Relaxed crystal structures

Na2CrTe2 (Immm), relaxed in r2SCAN:
{"group": "Immm", "cell": {"a": 4.109, "b": 5.889, "c": 14.03}, "sites": [["Na", "4i", 0, 0, 0.3025], ["Cr", "2a", 0, 0, 0], ["Te", "4j", 0.5, 0, 0.1315]]}

Li2CoO2 (Immm), relaxed in r2SCAN:
{"group": "Immm", "cell": {"a": 2.895, "b": 3.66, "c": 9.367}, "sites": [["Li", "4i", 0, 0, 0.2871], ["Co", "2a", 0, 0, 0], ["O", "4j", 0.5, 0, 0.1444]]}

Li2FeO2 (Immm), relaxed in r2SCAN:
{"group": "Immm", "cell": {"a": 2.899, "b": 3.708, "c": 9.438}, "sites": [["Li", "4i", 0, 0, 0.2896], ["Fe", "2a", 0, 0, 0], ["O", "4j", 0.5, 0, 0.1458]]}

K2CuO2 (Immm), relaxed in r2SCAN:
{"group": "Immm", "cell": {"a": 3.017, "b": 5.253, "c": 10.429}, "sites": [["K", "4i", 0, 0, 0.3247], ["Cu", "2a", 0, 0, 0], ["O", "4j", 0.5, 0, 0.1231]]}

Ag2CuO2 (Immm), relaxed in r2SCAN:
{"group": "Immm", "cell": {"a": 2.907, "b": 4.47, "c": 9.914}, "sites": [["Ag", "4i", 0, 0, 0.3524], ["Cu", "2a", 0, 0, 0], ["O", "4j", 0.5, 0, 0.1315]]}

Ag2CuO2 (Immm), relaxed in HSE06:
{"group": "Immm", "cell": {"a": 2.936, "b": 4.277, "c": 10.858}, "sites": [["Ag", "4i", 0, 0, 0.3431], ["Cu", "2a", 0, 0, 0], ["O", "4j", 0.5, 0, 0.1193]]}
